Relaxed structures from a DFT study of the aqueous equilibrium [Y(H2O)8]³⁺ + NO3⁻ ⇌ [Y(NO3)(H2O)7]²⁺ + H2O; ligand, in any protonation state: nitrate

They can include metastable forms and fragments. Learned potentials proposed many of the starting structures.

A dissolved species (14 H, 1 N, 10 O and 1 Y atoms, charge +2, singlet), relaxed in B3LYP-D4 in a continuum of water:
26
pbc="F F F"
Y -0.082 0.024 0.017
O -1.183 -2.054 1.04
N -2.334 -1.54 1.094
O -2.422 -0.331 0.721
O -3.312 -2.167 1.479
O -0.686 2.142 0.999
O -1.492 1.229 -1.559
O 1.981 1.177 0.654
O -0.943 -1.506 -1.661
O 0.252 -0.145 2.413
O 1.198 0.505 -1.97
O 1.559 -1.718 0.05
H 2.818 0.769 0.38
H -0.478 -2.35 -1.775
H 0.219 -1.027 2.817
H 2.415 -1.555 -0.377
H 2.167 0.515 -1.922
H -0.832 2.904 0.416
H -2.364 1.513 -1.24
H 2.053 2.113 0.409
H -1.079 -1.151 -2.553
H -0.175 2.477 1.753
H -1.11 2.005 -2
H 0.975 0.038 -2.791
H 1.765 -2.117 0.911
H 1.092 0.25 2.697

A dissolved species (12 H, 1 N, 9 O and 1 Y atoms, charge +2, singlet), relaxed in B3LYP-D4 in a continuum of water:
23
pbc="F F F"
Y -0.037 0.042 -0.004
O -0.348 -2.306 -0.654
N 0.313 -2.818 0.302
O 0.821 -1.993 1.12
O 0.45 -4.022 0.423
O -2.228 0.517 -0.833
O -1.653 -0.568 1.642
O 0.832 0.962 2.01
O 2.292 -0.018 -0.493
O 0.204 0.173 -2.38
O 0.121 2.383 -0.376
H -0.103 3.002 0.338
H 0.978 -0.243 -2.794
H 2.693 0.701 -1.008
H -1.345 -0.855 2.517
H -2.877 -0.204 -0.883
H 0.762 0.419 2.812
H 1.74 1.306 2
H -2.4 0.031 1.804
H 2.909 -0.205 0.233
H -2.319 1.015 -1.662
H -0.558 -0.083 -2.924
H -0.247 2.765 -1.19

A dissolved species (14 H, 1 N, 10 O and 1 Y atoms, charge +2, singlet), relaxed in B3LYP-D4 in a continuum of water:
26
pbc="F F F"
Y 0.065 -0.039 -0.046
O 1.361 -0.314 -4
N 0.939 -0.247 -2.854
O -0.152 0.319 -2.57
O 1.577 -0.745 -1.878
O -1.428 -1.618 -1.115
O -1.853 1.354 -0.372
O 1.085 2.033 -0.784
O 2.333 0.059 0.813
O 0.754 -2.273 0.586
O -1.531 -0.895 1.599
O 0.128 1.359 1.928
H -1.865 -1.351 -1.939
H -2.129 -1.953 -0.532
H -2.166 1.874 0.387
H -2.645 0.947 -0.758
H 1.717 2.467 -0.19
H 0.498 2.733 -1.111
H 2.979 -0.556 0.43
H 2.449 -0.003 1.775
H 0.066 -2.95 0.69
H 1.341 -2.372 1.352
H -1.159 -1.278 2.409
H -2.224 -0.282 1.894
H 0.555 2.228 1.865
H -0.695 1.503 2.422

A dissolved species with 12 outer waters (38 H, 1 N, 22 O and 1 Y atoms, charge +2, singlet), relaxed in B3LYP-D4 in a continuum of water:
62
pbc="F F F"
Y -0.695 -0.253 0.069
O -2.571 -3.576 0.85
N -3.168 -2.547 0.494
O -2.702 -1.412 0.796
O -4.234 -2.618 -0.141
O -1.17 1.886 0.988
O -2.463 0.737 -1.294
O 1.435 0.657 0.579
O -1.211 -1.983 -1.592
O -0.682 -0.469 2.453
O 0.382 0.48 -2.007
O 0.641 -2.146 0.529
H 2.27 0.171 0.407
H -0.424 -2.529 -1.816
H -0.816 -1.395 2.776
H 1.012 -2.661 -0.222
H 1.255 0.024 -2.134
H -1.438 2.599 0.365
H -3.41 0.498 -1.106
H 1.653 1.609 0.46
H -1.488 -1.586 -2.443
H -0.55 2.288 1.641
H -2.421 1.722 -1.33
H -0.161 0.253 -2.793
H 1.33 -2.075 1.23
H 0.094 -0.121 2.949
O 2.035 3.338 0.275
H 2.974 3.528 0.131
H 1.593 3.437 -0.605
O -1.686 -0.241 -3.705
H -2.206 0.246 -3.026
H -2.113 -0.087 -4.561
O 0.748 2.965 2.656
H 0.556 3.746 3.196
H 1.283 3.282 1.892
O -1.911 3.416 -1.141
H -2.415 4.232 -1.27
H -1.035 3.535 -1.582
O 2.546 -1.728 2.47
H 2.805 -2.393 3.126
H 2.26 -0.934 2.978
O 1.536 0.557 3.744
H 1.48 0.602 4.71
H 1.365 1.474 3.419
O 0.635 3.214 -2.051
H 0.978 3.533 -2.9
H 0.602 2.227 -2.119
O 3.798 -0.789 0.248
H 3.537 -1.237 1.088
H 4.595 -0.277 0.45
O 1.243 -3.198 -1.901
H 1.869 -2.495 -2.2
H 1.597 -4.047 -2.203
O -5.009 -0.006 -0.836
H -4.844 -0.947 -0.607
H -5.543 -0.03 -1.645
O 2.696 -0.93 -2.262
H 3.342 -0.727 -2.955
H 3.185 -0.889 -1.406
O -1.123 -3.053 3.233
H -0.285 -3.541 3.251
H -1.557 -3.332 2.399

A dissolved species with 12 outer waters (36 H, 1 N, 21 O and 1 Y atoms, charge +2, singlet), relaxed in B3LYP-D4 in a continuum of water:
59
pbc="F F F"
Y -0.318 -0.743 0.052
O -0.401 -2.999 -0.998
N 0.02 -3.674 -0.009
O 0.268 -3.007 1.038
O 0.177 -4.881 -0.068
O -2.497 -0.738 -0.947
O -2.023 -1.202 1.691
O 0.647 -0.179 2.119
O 1.996 -1.018 -0.334
O 0.069 -0.182 -2.214
O -0.725 1.583 0.113
H -0.908 2.043 0.976
H 0.956 0.17 -2.452
H 2.404 -0.475 -1.047
H -1.988 -0.661 2.518
H -2.673 -1.408 -1.647
H 0.038 0.067 2.85
H 1.395 0.47 2.123
H -2.889 -1.036 1.286
H 2.67 -1.066 0.389
H -2.753 0.147 -1.293
H -0.569 0.231 -2.846
H -1.43 1.855 -0.525
O 1.862 2.558 -0.414
H 1.871 3.526 -0.466
H 0.918 2.302 -0.294
O 1.389 3.306 3.449
H 1.449 3.173 4.407
H 1.967 2.615 3.055
O -1.626 0.946 -4.028
H -1.191 1.444 -4.736
H -2.067 0.165 -4.46
O -2.675 -2.835 -2.708
H -3.389 -3.48 -2.583
H -1.883 -3.236 -2.303
O 2.621 0.768 -2.291
H 3.341 0.948 -2.912
H 2.495 1.573 -1.731
O 2.806 1.46 1.951
H 2.629 1.823 1.052
H 3.358 0.656 1.843
O 3.847 -1.109 1.659
H 4.729 -1.398 1.379
H 3.452 -1.876 2.15
O -2.694 1.882 -1.742
H -3.457 2.477 -1.792
H -2.392 1.716 -2.668
O -1.473 0.456 3.747
H -1.494 1.396 3.44
H -1.609 0.461 4.706
O -2.812 -1.277 -4.986
H -2.715 -1.911 -4.238
H -2.351 -1.689 -5.733
O 2.554 -3.239 2.754
H 2.233 -3.124 3.662
H 1.746 -3.274 2.205
O -1.089 2.814 2.49
H -1.624 3.622 2.51
H -0.195 3.06 2.851
